Relaxed structures: Fm-3m RbI(110) on Ima2 Ca2Al2O5(010)

2 cells of RbI(110) on 1 of Ca2Al2O5(010), with [1-10] along [001]; the film is strained by +0.8% and −1.7% in the plane and −0.3% along its normal. The learned potential PET-MAD placed the film on the substrate, for up to three pairs of terminations. DFT then relaxed up to 6 Å on each side of the interface, with the rest of the substrate held and the rest of the film rigid, and the same atoms of each slab alone.

The interface (28 Al, 28 Ca, 14 I, 70 O and 14 Rb atoms), relaxed in r2SCAN+rVV10:
154
Lattice="5.2142 0 0 0 14.3772 0 0 0 50.4" pbc="T T F"
O 1.18 7.242 7.126
O 1.181 14.325 7.127
O 0.648 10.782 7.472
O 2.862 2.013 7.871
O 2.862 5.177 7.864
Al 2.284 10.78 7.901
Ca 5.212 1.569 7.999
Ca 5.211 5.621 7.987
Ca 5.213 8.822 8.212
Ca 5.213 12.743 8.212
Al 2.467 0.213 8.291
Al 2.467 6.979 8.29
O 2.881 9.244 8.396
O 2.881 12.314 8.399
Al 2.478 3.597 8.525
O 0.705 3.598 8.873
O 3.99 0.144 9.391
O 3.99 7.039 9.393
O 1.393 0.234 9.699
O 1.393 6.954 9.699
O 3.278 3.597 10.117
Al 5.033 3.596 10.451
O 0.16 9.209 10.561
O 0.159 12.358 10.561
Ca 2.641 8.728 10.71
Ca 2.642 12.837 10.709
Al 0.059 7.196 10.886
Al 0.059 14.366 10.887
Ca 2.648 1.59 11.051
Ca 2.646 5.601 11.052
O 0.1 2.046 11.197
O 0.103 5.143 11.202
Al 5.027 10.783 11.258
O 3.263 10.783 11.602
O 3.935 7.336 12.172
O 3.934 14.229 12.171
O 1.328 7.34 12.288
O 1.328 14.226 12.288
O 0.645 10.783 12.842
Al 2.401 10.783 13.174
O 2.733 2.027 13.279
O 2.733 5.162 13.279
Ca 0.016 1.544 13.447
Ca 0.016 5.645 13.447
Al 2.657 0 13.575
Al 2.657 7.189 13.575
Ca 0.016 8.732 13.703
Ca 0.016 12.834 13.703
O 2.733 9.216 13.87
O 2.733 12.35 13.87
Al 2.401 3.594 13.976
O 0.645 3.594 14.307
O 1.347 0.146 14.91
O 3.955 0.146 14.935
O 1.347 7.043 14.91
O 3.955 7.043 14.935
O 3.252 3.594 15.538
Al 5.008 3.594 15.869
O 0.126 9.216 15.975
O 0.126 12.35 15.975
Ca 2.623 8.732 16.142
Ca 2.623 12.834 16.142
Al 0.05 0 16.27
Al 0.05 7.189 16.27
Ca 2.623 1.544 16.398
Ca 2.623 5.645 16.398
O 0.126 2.027 16.566
O 0.126 5.162 16.566
Al 5.008 10.783 16.672
O 3.252 10.783 17.003
O 1.347 7.335 17.631
O 3.955 7.335 17.605
O 1.347 14.231 17.631
O 3.955 14.231 17.605
O 0.645 10.783 18.233
Al 2.401 10.783 18.565
O 2.733 2.027 18.67
O 2.733 5.162 18.67
Ca 0.016 1.544 18.838
Ca 0.016 5.645 18.838
Al 2.657 0 18.966
Al 2.657 7.189 18.966
Ca 0.016 8.732 19.094
Ca 0.016 12.834 19.094
O 2.733 9.216 19.261
O 2.733 12.35 19.261
Al 2.401 3.594 19.367
O 0.645 3.594 19.699
O 1.327 0.135 20.255
O 1.33 7.031 20.269
O 3.924 0.151 20.405
O 3.934 7.044 20.358
O 3.267 3.598 20.931
Al 5.027 3.586 21.282
O 0.133 9.253 21.323
O 0.06 12.354 21.35
Ca 2.637 8.765 21.497
Ca 2.668 12.772 21.463
Al 0.083 0.023 21.646
Al 0.042 7.187 21.651
Ca 2.64 5.645 21.83
Ca 2.671 1.6 21.919
O 0.172 1.998 21.965
O 0.131 5.164 21.982
Al 5.047 10.789 22.079
O 3.307 10.761 22.474
O 1.358 7.406 22.87
O 1.405 14.107 22.855
O 3.969 7.386 23.073
O 4.007 14.269 23.256
O 0.749 10.8 23.624
O 3.027 2.426 24.043
Al 2.492 10.726 24.059
Al 2.494 14.032 24.221
Ca 0.039 1.757 24.316
O 2.846 5.415 24.309
Ca 5.199 5.601 24.302
Al 2.446 7.302 24.256
Ca 5.198 8.806 24.512
Ca 0.028 12.773 24.596
O 2.844 9.133 24.725
O 2.87 12.318 24.718
Al 2.38 3.795 24.876
O 0.683 3.696 25.018
O 1.322 0.102 25.443
O 1.117 7.199 25.482
I 0.076 10.876 27.217
I 3.099 3.657 27.559
Rb 2.508 7.857 27.668
Rb 2.539 14.15 27.789
Rb 0.345 3.787 30.135
I 0.056 0.14 30.425
I 0.047 7.401 30.411
Rb 0.099 10.947 30.646
Rb 2.71 0.175 32.987
I 2.71 3.77 32.987
Rb 2.71 7.364 32.987
I 2.71 10.958 32.987
I 0.103 0.175 35.566
Rb 0.103 3.77 35.566
I 0.103 7.364 35.566
Rb 0.103 10.958 35.566
Rb 2.71 0.175 38.144
I 2.71 3.77 38.144
Rb 2.71 7.364 38.144
I 2.71 10.958 38.144
I 0.102 0.18 40.766
Rb 0.107 3.773 40.754
I 0.102 7.369 40.766
Rb 0.107 10.962 40.754
Rb 2.712 0.176 43.205
Rb 2.712 7.364 43.205
I 2.711 3.774 43.275
I 2.711 10.962 43.275

The strained slab of Fm-3m RbI(110) alone (14 I and 14 Rb atoms), relaxed in r2SCAN+rVV10:
28
Lattice="5.2142 0 0 0 14.3772 0 0 0 28.8" pbc="T T F"
I 2.717 3.773 6.692
I 2.716 10.962 6.691
Rb 2.724 0.174 6.76
Rb 2.721 7.365 6.758
I 0.117 0.173 9.206
Rb 0.111 3.766 9.207
I 0.116 7.36 9.204
Rb 0.105 10.954 9.205
Rb 2.723 0.172 11.82
I 2.723 3.766 11.82
Rb 2.723 7.36 11.82
I 2.723 10.954 11.82
I 0.116 0.172 14.399
Rb 0.116 3.766 14.399
I 0.116 7.36 14.399
Rb 0.116 10.954 14.399
Rb 2.723 0.172 16.978
I 2.723 3.766 16.978
Rb 2.723 7.36 16.978
I 2.723 10.954 16.978
I 0.114 0.176 19.599
Rb 0.119 3.769 19.588
I 0.114 7.365 19.599
Rb 0.119 10.958 19.588
Rb 2.725 0.172 22.038
Rb 2.725 7.36 22.038
I 2.724 3.77 22.109
I 2.724 10.958 22.109
